Relaxed structures from a DFT study of a free-standing (001) film of 6 cation layers cut from polar orthorhombic (Pca21) ZrO2; polar axis c, with 2 H2O taken up on each face and 1 × (H⁺ taken off on the positive face and H⁺ added on the negative face) per 27 Å² cell

They can include metastable forms, forms that only their symmetry keeps from distorting, and reference structures, such as a clean host or a free molecule. Many lattices were held, and may come from another functional. Learned potentials proposed many of the starting structures, and made any amorphous part.

A film (8 H, 28 O and 12 Zr atoms), relaxed in r2SCAN+rVV10:
48
Lattice="5.0622 0 0 0 5.2732 0 0 0 31.4" pbc="T T F"
H 2.66 3.919 7.018
O 2.9 4.085 7.934
O 2.18 1.422 7.957
H 1.456 2.089 7.974
H 4.033 5.25 8.177
O 4.629 0.633 8.623
O 0.404 3.311 8.773
Zr 3.706 2.458 9.208
Zr 1.389 5.05 9.226
O 2.773 3.893 10.449
O 2.338 1.235 10.495
O 4.668 1.97 11.129
O 0.43 4.636 11.172
Zr 1.352 2.803 11.735
Zr 3.723 0.176 11.77
O 2.321 1.402 13.031
O 2.737 4.03 13.015
O 0.377 3.31 13.628
O 4.672 0.679 13.653
Zr 3.705 2.475 14.286
Zr 1.35 5.103 14.275
O 2.318 1.232 15.572
O 2.725 3.872 15.564
O 0.36 4.585 16.147
O 4.681 1.955 16.159
Zr 3.702 0.167 16.816
Zr 1.348 2.802 16.816
O 2.329 1.419 18.128
O 2.717 4.056 18.117
O 4.696 0.7 18.664
O 0.352 3.334 18.658
Zr 3.722 2.477 19.361
Zr 1.326 5.113 19.36
O 2.291 1.234 20.699
O 2.728 3.859 20.666
O 0.263 4.491 21.133
O 4.721 1.88 21.179
Zr 3.687 0.173 21.91
Zr 1.342 2.831 21.863
O 2.263 4.41 23.118
O 2.727 1.792 23.194
H 4.165 2.629 23.538
H 1.535 4.975 23.458
O 4.958 0.211 23.659
O 0.019 2.97 23.718
H 4.98 3.953 23.932
H 2.368 1.626 24.07
H 4.722 0.796 24.382

A film (8 H, 28 O and 12 Zr atoms), relaxed in r2SCAN+rVV10:
48
Lattice="5.0622 0 0 0 5.2732 0 0 0 31" pbc="T T F"
H 2.66 3.923 6.993
O 2.18 1.427 7.933
H 1.456 2.093 7.95
O 2.9 4.089 7.909
H 4.032 5.254 8.152
O 4.629 0.637 8.598
O 0.403 3.315 8.749
Zr 3.706 2.462 9.185
Zr 1.389 5.053 9.201
O 2.773 3.896 10.423
O 2.338 1.239 10.469
O 4.668 1.972 11.104
O 0.431 4.639 11.148
Zr 3.723 0.177 11.745
Zr 1.352 2.805 11.711
O 2.322 1.403 13.004
O 2.739 4.03 12.989
O 4.673 0.68 13.631
O 0.379 3.31 13.607
Zr 3.705 2.475 14.262
Zr 1.352 5.104 14.251
O 2.319 1.236 15.54
O 2.727 3.875 15.536
O 4.679 1.959 16.146
O 0.365 4.588 16.13
Zr 3.702 0.167 16.791
Zr 1.35 2.804 16.793
O 2.327 1.409 18.084
O 2.724 4.047 18.083
O 4.689 0.688 18.661
O 0.367 3.332 18.662
Zr 3.718 2.474 19.331
Zr 1.34 5.11 19.337
O 2.322 1.248 20.619
O 2.761 3.893 20.628
O 4.731 1.901 21.167
O 0.365 4.55 21.211
Zr 3.692 0.177 21.826
Zr 1.37 2.806 21.883
O 2.396 1.361 23.11
O 2.839 3.979 23.142
H 4.471 3.23 23.592
O 0.348 3 23.722
O 4.77 0.489 23.828
H 0.115 1.413 23.912
H 2.664 1.627 23.992
H 2.556 4.286 24.007
H 0.37 5.066 23.968

A film (8 H, 28 O and 12 Zr atoms), relaxed in r2SCAN+rVV10:
48
Lattice="5.0622 0 0 0 5.2732 0 0 0 31.4" pbc="T T F"
H 2.663 3.925 6.976
O 2.183 1.428 7.915
H 1.459 2.095 7.932
O 2.903 4.091 7.892
H 4.036 5.255 8.133
O 4.633 0.638 8.577
O 0.406 3.317 8.727
Zr 3.709 2.462 9.165
Zr 1.392 5.054 9.182
O 2.776 3.895 10.406
O 2.342 1.238 10.452
O 4.673 1.972 11.085
O 0.433 4.638 11.128
Zr 3.727 0.178 11.727
Zr 1.356 2.806 11.694
O 2.325 1.405 12.989
O 2.741 4.033 12.974
O 4.677 0.683 13.611
O 0.381 3.313 13.589
Zr 3.708 2.477 14.245
Zr 1.354 5.106 14.235
O 2.321 1.236 15.53
O 2.728 3.876 15.524
O 4.683 1.959 16.123
O 0.364 4.59 16.111
Zr 3.703 0.171 16.778
Zr 1.35 2.806 16.777
O 2.329 1.42 18.084
O 2.719 4.058 18.077
O 4.694 0.701 18.634
O 0.356 3.337 18.628
Zr 3.722 2.483 19.321
Zr 1.329 5.116 19.325
O 2.292 1.24 20.641
O 2.74 3.87 20.628
O 4.736 1.898 21.143
O 0.288 4.513 21.133
Zr 1.365 2.822 21.829
Zr 3.698 0.198 21.863
O 2.323 4.379 23.094
O 2.657 1.744 23.162
H 1.711 4.993 23.533
H 3.302 2.341 23.572
O 4.888 0.149 23.685
O 0.09 2.978 23.773
H 5.03 4.025 23.892
H 4.359 0.532 24.39
H 0.725 2.658 24.424
